Relaxed surfaces of ScHfB4 (P6/mmm)

Miller indices refer to the conventional cell with roughly a = 3.1 Å, c = 14.0 Å. A slab's termination, or an adsorbate's site, needn't be the most stable one. Unless it was free, the lattice is the bulk crystal's, which may come from another functional.

A (0001) slab (16 B, 4 Hf and 4 Sc atoms), relaxed in r2SCAN with the first 10 atoms held:
24
Lattice="3.1382 0 0 0 5.4355 0 0 0 29.0171" pbc="T T F"
B 1.569 0.906 12.787
B 0 1.812 12.787
B 0 3.624 12.787
B 1.569 4.53 12.787
Hf 0 0 14.538
Hf 1.569 2.718 14.538
B 1.569 0.906 16.267
B 0 1.812 16.267
B 0 3.624 16.267
B 1.569 4.53 16.267
Sc 0 0 7.674
B 1.569 0.945 9.244
B 1.569 4.49 9.244
B 0 1.817 9.261
B 0 3.618 9.261
Sc 0 0 11
Sc 1.569 2.718 11.014
Hf 0 0 17.994
Hf 1.569 2.718 18.013
B 1.569 0.893 19.737
B 1.569 4.542 19.737
B 0 1.781 19.753
B 0 3.654 19.753
Sc 1.569 2.718 21.36

A (0001) slab (8 B, 2 Hf and 2 Sc atoms), relaxed in r2SCAN with the first 6 atoms held:
12
Lattice="3.1382 0 0 -1.5691 2.7177 0 0 0 27.2464" pbc="T T F"
B 1.569 0.906 10.98
B 0 1.812 10.98
Hf 0 0 12.708
B 1.569 0.906 14.46
B 0 1.812 14.46
Sc 0 0 16.23
B 1.569 0.906 7.586
B 0 1.812 7.586
Hf 0 0 9.197
B 1.569 0.906 18.012
B 0 1.812 18.012
Sc 0 0 19.723

A (10-14) slab (40 B, 10 Hf and 10 Sc atoms), relaxed in r2SCAN:
60
Lattice="3.1382 0 0 0 17.7386 0 0 0 24.3362" pbc="T T F"
B 0 3.43 7.641
B 1.569 7.781 7.705
B 0 12.262 7.726
B 1.569 16.773 7.686
Sc 0 9.693 7.801
Sc 1.569 14.126 7.795
Hf 0 0.836 7.877
Hf 1.569 5.248 7.869
B 1.569 2.813 8.166
B 0 7.199 8.171
B 1.569 11.678 8.222
B 0 16.156 8.24
B 1.569 1.656 9.642
B 0 6.028 9.642
B 1.569 10.488 9.648
B 0 14.978 9.657
Hf 0 3.564 10.049
Sc 1.569 8.021 10.055
Sc 0 12.471 10.062
Hf 1.569 16.906 10.073
B 0 1.096 10.349
B 1.569 5.486 10.345
B 0 9.954 10.355
B 1.569 14.421 10.372
B 1.569 4.4 11.81
B 0 8.845 11.807
B 1.569 13.313 11.817
B 0 17.725 11.814
Hf 1.569 1.904 12.157
Sc 0 6.349 12.169
Sc 1.569 10.808 12.167
Hf 0 15.253 12.179
B 0 3.843 12.519
B 1.569 8.311 12.529
B 0 12.756 12.527
B 1.569 17.17 12.523
B 0 2.735 13.964
B 1.569 7.202 13.981
B 0 11.67 13.991
B 1.569 16.06 13.987
Hf 0 0.25 14.263
Sc 1.569 4.685 14.275
Sc 0 9.136 14.281
Hf 1.569 13.592 14.287
B 1.569 2.178 14.68
B 0 6.668 14.688
B 1.569 11.128 14.695
B 0 15.5 14.694
B 1.569 1 16.096
B 0 5.478 16.114
B 1.569 9.957 16.165
B 0 14.343 16.17
Sc 0 3.03 16.541
Sc 1.569 7.463 16.536
Hf 0 11.908 16.467
Hf 1.569 16.32 16.459
B 1.569 4.894 16.61
B 0 9.375 16.631
B 0 0.383 16.65
B 1.569 13.726 16.695

A (11-28) slab (72 B, 18 Hf and 18 Sc atoms), relaxed in r2SCAN:
108
Lattice="5.4355 0 0 0 18.8162 0 0 0 24.3838" pbc="T T F"
Sc 0 9.16 7.486
Sc 0 13.927 7.52
Hf 0 4.451 7.566
Hf 0 18.596 7.585
B 0.835 2.161 7.668
B 4.601 2.161 7.668
B 0.807 6.754 7.691
B 4.628 6.754 7.691
B 0.801 11.465 7.703
B 4.634 11.465 7.703
B 0.838 16.295 7.694
B 4.597 16.295 7.694
B 1.806 1.028 8.611
B 3.629 1.028 8.611
Hf 2.718 3.342 8.641
B 1.826 5.676 8.624
B 3.609 5.676 8.624
Sc 2.718 8.04 8.603
Sc 2.718 12.778 8.63
B 1.831 10.438 8.659
B 3.604 10.438 8.659
B 1.804 15.193 8.668
B 3.631 15.193 8.668
Hf 2.718 17.502 8.661
B 0.899 4.66 9.85
B 4.537 4.66 9.85
B 0.905 9.391 9.833
B 4.53 9.391 9.833
B 0.908 14.124 9.848
B 4.527 14.124 9.848
Hf 0 2.307 9.929
Sc 0 7.04 9.916
Sc 0 11.768 9.923
Hf 0 16.472 9.945
B 0.901 18.811 9.851
B 4.534 18.811 9.851
Hf 2.718 1.257 11.003
B 1.821 3.606 10.993
B 3.614 3.606 10.993
Sc 2.718 5.981 10.989
B 1.825 8.342 11.006
B 3.611 8.342 11.006
Sc 2.718 10.71 10.995
B 1.817 13.069 11.016
B 3.619 13.069 11.016
Hf 2.718 15.415 11.03
B 1.816 17.754 11.003
B 3.619 17.754 11.003
Hf 0 0.229 12.19
B 0.916 2.58 12.191
B 4.519 2.58 12.191
Sc 0 4.94 12.206
B 0.915 7.302 12.192
B 4.52 7.302 12.192
Sc 0 9.664 12.177
B 0.916 12.024 12.193
B 4.519 12.024 12.193
Hf 0 14.375 12.194
B 0.913 16.71 12.192
B 4.523 16.71 12.192
B 1.817 1.534 13.368
B 3.619 1.534 13.368
Sc 2.718 3.893 13.389
B 1.825 6.262 13.378
B 3.611 6.262 13.378
Sc 2.718 8.622 13.394
B 1.821 10.997 13.391
B 3.614 10.997 13.391
Hf 2.718 13.346 13.381
B 1.816 15.665 13.381
B 3.619 15.665 13.381
Hf 2.718 18.005 13.353
Hf 0 16.948 14.438
B 0.908 0.48 14.536
B 4.527 0.48 14.536
Sc 0 2.836 14.461
Sc 0 7.564 14.468
B 0.899 9.943 14.534
B 4.537 9.943 14.534
Hf 0 12.296 14.455
B 0.901 14.608 14.532
B 4.534 14.608 14.532
B 0.905 5.212 14.55
B 4.53 5.212 14.55
B 1.831 4.165 15.725
B 3.604 4.165 15.725
Hf 2.718 11.261 15.743
Hf 2.718 15.918 15.723
B 1.804 18.227 15.716
B 3.631 18.227 15.716
Sc 2.718 1.825 15.754
Sc 2.718 6.564 15.781
B 1.826 8.927 15.759
B 3.609 8.927 15.759
B 1.806 13.576 15.772
B 3.629 13.576 15.772
B 0.801 3.138 16.681
B 4.634 3.138 16.681
B 0.807 7.85 16.693
B 4.628 7.85 16.693
B 0.835 12.442 16.716
B 4.601 12.442 16.716
B 0.838 17.124 16.69
B 4.597 17.124 16.69
Hf 0 10.153 16.818
Hf 0 14.824 16.799
Sc 0 0.677 16.864
Sc 0 5.443 16.898

A (10-13) slab (40 B, 10 Hf and 10 Sc atoms), relaxed in r2SCAN with the first 21 atoms held:
60
Lattice="3.1382 0 0 1.5691 16.2159 0 0 0 26.9297" pbc="T T F"
B 3.138 7.244 11.599
Sc 1.569 9.23 11.706
B 3.138 11.206 11.807
B 1.569 2.87 12.198
Hf 3.138 4.819 12.284
B 1.569 6.789 12.382
B 1.569 14.711 12.798
Hf 1.569 0.465 12.896
B 3.138 2.414 12.982
B 3.138 10.295 13.373
Sc 1.569 12.27 13.474
B 3.138 14.256 13.581
B 1.569 5.878 13.948
Sc 3.138 7.864 14.055
B 1.569 9.839 14.156
B 3.138 1.503 14.548
Hf 1.569 3.453 14.634
B 3.138 5.422 14.731
B 3.138 13.345 15.147
Hf 1.569 15.314 15.245
B 1.569 1.048 15.331
B 1.569 5.361 7.72
B 3.138 1.267 8.247
Hf 1.569 3.037 8.182
B 3.138 5.116 8.154
Sc 1.569 14.95 8.699
B 1.569 0.755 8.891
B 3.138 13.115 8.893
Sc 3.138 10.6 9.281
B 1.569 8.704 9.43
B 1.569 12.61 9.47
B 3.138 4.229 9.815
Hf 1.569 6.263 9.908
B 3.138 8.212 10.006
B 3.138 16.054 10.449
Hf 3.138 1.815 10.58
B 1.569 3.773 10.595
B 1.569 11.631 11.026
Sc 3.138 13.637 11.177
B 1.569 15.608 11.229
B 1.569 8.94 15.741
Sc 3.138 10.895 15.787
B 1.569 12.898 15.918
B 3.138 4.513 16.31
Sc 1.569 6.488 16.36
B 3.138 8.507 16.515
B 1.569 0.125 16.928
Hf 3.138 2.073 16.945
B 1.569 4.061 17.093
B 1.569 11.954 17.531
Hf 3.138 13.894 17.549
B 1.569 15.873 17.697
B 3.138 7.517 18.075
B 3.138 11.455 18.09
Sc 1.569 9.541 18.245
B 1.569 7.008 18.647
B 1.569 3.102 18.651
Sc 3.138 5.157 18.829
Hf 1.569 0.813 19.272
B 3.138 2.567 19.288
